Relaxed point defects in LiEuN (P42/mmc)

Each is one defect in a periodic cell, named by the atoms that it adds and removes. Nearby atoms may have rearranged, and its site needn't be the most stable one. Unless it was free, the lattice is the bulk crystal's, which may come from another functional.

One N vacancy (Eu16Li16N15, net moment 113 μB), relaxed in r2SCAN:
47
Lattice="0 7.703 -6.6504 7.703 0 -6.6504 0 -7.703 -6.6504" pbc="T T T"
N 5.765 0.001 -16.614
Eu 5.785 -1.929 -14.959
Eu 5.8 1.926 -14.965
Li 3.857 -3.847 -13.301
N 3.852 -1.926 -13.301
Li 3.846 -0.005 -13.301
N 3.917 1.926 -13.301
Eu 5.629 -5.777 -11.581
Eu 1.918 -1.923 -11.643
Eu 5.785 -1.929 -11.643
Eu 2.074 1.926 -11.581
Eu 5.8 1.926 -11.637
Eu 5.785 5.78 -11.643
N 1.938 -3.852 -9.988
N 5.765 -3.852 -9.963
Li 3.852 -3.806 -9.976
Li 0 0.024 -10.047
N 1.938 0.001 -9.963
Li 3.852 -0.045 -9.976
N 5.765 0.001 -9.988
N 1.938 3.851 -9.963
Li 3.852 3.897 -9.976
N 5.765 3.851 -9.988
Li 3.852 7.658 -9.976
Li 0 -3.876 -9.904
Eu 2.074 -5.777 -8.37
Eu 5.629 1.926 -8.37
Eu 1.918 -1.929 -8.308
Eu 5.785 -1.923 -8.308
Eu 1.903 1.926 -8.314
Eu 1.918 5.78 -8.308
Li 0 -3.768 -6.65
Li 3.846 -3.847 -6.65
N 0 -1.871 -6.65
N 3.852 -1.926 -6.65
Li 0 0.021 -6.65
Li 3.857 -0.005 -6.65
N 0 1.926 -6.65
N 3.786 1.926 -6.65
Li 0 3.83 -6.65
N 0 5.723 -6.65
Li 0 7.619 -6.65
Eu 1.918 -1.929 -4.992
Eu 1.903 1.926 -4.987
Li 0 -3.876 -3.397
Li 0 0.024 -3.254
N 1.938 0.001 -3.337
